Relaxed crystal structures

RuSn2 (I4/mcm), relaxed in r2SCAN+rVV10:
{"group": "I4/mcm", "cell": {"a": 6.358, "c": 5.743}, "sites": [["Ru", "4a", 0, 0, 0.25], ["Sn", "8h", 0.1632, 0.6632, 0]]}

RuSn2 (I4/mcm), relaxed in PBEsol:
{"group": "I4/mcm", "cell": {"a": 6.356, "c": 5.71}, "sites": [["Ru", "4a", 0, 0, 0.25], ["Sn", "8h", 0.1631, 0.6631, 0]]}

LaRhGa4 (Cmcm), relaxed in r2SCAN+rVV10:
{"group": "Cmcm", "cell": {"a": 4.281, "b": 16.04, "c": 6.577}, "sites": [["La", "4c", 0, 0.3838, 0.25], ["Rh", "4c", 0, 0.7217, 0.25], ["Ga", "4a", 0, 0, 0], ["Ga", "4c", 0, 0.5715, 0.25], ["Ga", "8f", 0, 0.1857, 0.0536]]}

LaRhGa4 (Pmma), relaxed in r2SCAN+rVV10:
{"group": "Pmma", "cell": {"a": 7.651, "b": 4.157, "c": 7.044}, "sites": [["La", "2e", 0.25, 0, 0.3727], ["Rh", "2e", 0.25, 0, 0.8042], ["Ga", "2a", 0, 0, 0], ["Ga", "2f", 0.25, 0.5, 0.0454], ["Ga", "4j", 0.0645, 0.5, 0.6923]]}

Y2Ge (Cmcm), relaxed in r2SCAN+rVV10:
{"group": "Cmcm", "cell": {"a": 4.186, "b": 11.714, "c": 6.431}, "sites": [["Y", "4a", 0, 0, 0], ["Y", "4c", 0, 0.2908, 0.25], ["Ge", "4c", 0, 0.615, 0.25]]}

Y2MoRu3 (P63/mmc), relaxed in r2SCAN+rVV10:
{"group": "P6_3/mmc", "cell": {"a": 5.553, "c": 8.051}, "sites": [["Y", "4f", "1/3", "2/3", 0.0612], ["Mo", "2a", 0, 0, 0], ["Ru", "6h", 0.8298, 0.6596, 0.25]]}
